Relaxed surfaces of GeAs (R3m)

Miller indices refer to the conventional cell with roughly a = 3.8 Å, c = 33.7 Å. A slab's termination, or an adsorbate's site, needn't be the most stable one. Unless it was free, the lattice is the bulk crystal's, which may come from another functional.

A (0001) slab with CO2H added as an adsorbate (9 As, 1 C, 9 Ge, 1 H and 2 O atoms), relaxed in r2SCAN with the first 9 atoms held:
22
Lattice="0 6.5856 0 -5.7033 3.2928 0 0 0 22.1494" pbc="T T F"
As 0 0 5.702
As -1.901 3.293 5.702
As -3.802 6.586 5.702
Ge -1.901 1.098 6.811
Ge -3.802 4.39 6.811
Ge 0 4.39 6.811
Ge -1.901 1.098 9.263
Ge -3.802 4.39 9.263
Ge 0 4.39 9.263
As -3.802 2.201 10.386
As -5.7 5.485 10.382
As -1.904 5.485 10.382
Ge -1.782 3.216 12.683
Ge -0.119 6.509 12.683
Ge -3.802 6.736 12.696
As -3.802 4.398 13.593
As -1.893 1.095 13.931
As -0.008 4.388 13.931
C -3.802 4.187 15.62
H -3.802 6.093 15.779
O -3.802 3.094 16.095
O -3.802 5.302 16.343

A (0001) slab with CO2H added as an adsorbate (9 As, 1 C, 9 Ge, 1 H and 2 O atoms), relaxed in r2SCAN with the first 9 atoms held:
22
Lattice="0 6.5856 0 -5.7033 3.2928 0 0 0 22.1494" pbc="T T F"
As 0 0 5.702
As -1.901 3.293 5.702
As -3.802 6.586 5.702
Ge -1.901 1.098 6.811
Ge -3.802 4.39 6.811
Ge 0 4.39 6.811
Ge -1.901 1.098 9.263
Ge -3.802 4.39 9.263
Ge 0 4.39 9.263
As -3.79 2.189 10.377
As 0 2.215 10.385
As -1.914 5.482 10.377
Ge -1.882 3.22 12.758
Ge -3.821 6.513 12.758
As -3.577 4.44 14.033
As -2.126 7.733 14.033
As 0 4.056 14.073
Ge 0 6.511 14.171
C 0 6.546 16.219
O 0 1.23 16.673
O 0 5.585 16.94
H 0 1.203 17.645

A (0001) slab with CO2H added as an adsorbate (9 As, 1 C, 9 Ge, 1 H and 2 O atoms), relaxed in r2SCAN with the first 9 atoms held:
22
Lattice="0 6.5856 0 -5.7033 3.2928 0 0 0 22.1494" pbc="T T F"
As 0 0 5.702
As -1.901 3.293 5.702
As -3.802 6.586 5.702
Ge -1.901 1.098 6.811
Ge -3.802 4.39 6.811
Ge 0 4.39 6.811
Ge -1.901 1.098 9.263
Ge -3.802 4.39 9.263
Ge 0 4.39 9.263
As -3.788 2.188 10.378
As 0 2.21 10.382
As -1.916 5.481 10.378
Ge -1.913 3.271 12.762
Ge -3.791 6.564 12.762
As 0 4.119 14.013
As -3.575 4.505 14.07
Ge 0 6.573 14.112
As -2.128 7.798 14.07
O 0 6.32 15.994
O 0 1.946 16.403
C 0 0.792 16.773
H 0 0.511 17.838

A (0001) slab with CO2H added as an adsorbate (9 As, 1 C, 9 Ge, 1 H and 2 O atoms), relaxed in r2SCAN with the first 9 atoms held:
22
Lattice="0 6.5856 0 -5.7033 3.2928 0 0 0 22.1494" pbc="T T F"
As 0 0 5.702
As -1.901 3.293 5.702
As -3.802 6.586 5.702
Ge -1.901 1.098 6.811
Ge -3.802 4.39 6.811
Ge 0 4.39 6.811
Ge -1.901 1.098 9.263
Ge -3.802 4.39 9.263
Ge 0 4.39 9.263
As -0.004 2.204 10.38
As -1.896 5.481 10.379
As -3.808 8.778 10.391
Ge -2.011 3.224 12.669
Ge -5.666 3.482 12.71
Ge -3.615 6.518 12.716
As -5.685 7.691 13.555
As -1.858 1.125 13.945
As -3.755 4.405 13.943
O -0.378 4.185 15.386
O -4.194 8.547 16.016
C -5.222 7.97 16.267
H -5.583 7.773 17.288

A (0001) slab (9 As and 9 Ge atoms), relaxed in r2SCAN with the first 9 atoms held:
18
Lattice="0 6.5856 0 -5.7033 3.2928 0 0 0 22.1494" pbc="T T F"
As 0 0 5.702
As -1.901 3.293 5.702
As -3.802 6.586 5.702
Ge -1.901 1.098 6.811
Ge -3.802 4.39 6.811
Ge 0 4.39 6.811
Ge -1.901 1.098 9.263
Ge -3.802 4.39 9.263
Ge 0 4.39 9.263
As -3.802 2.195 10.384
As 0 2.195 10.384
As -1.901 5.488 10.384
Ge -1.902 3.274 12.848
Ge -3.802 6.567 12.848
Ge 0 6.569 12.846
As -3.803 4.372 13.946
As 0 4.373 13.943
As -1.901 7.665 13.946
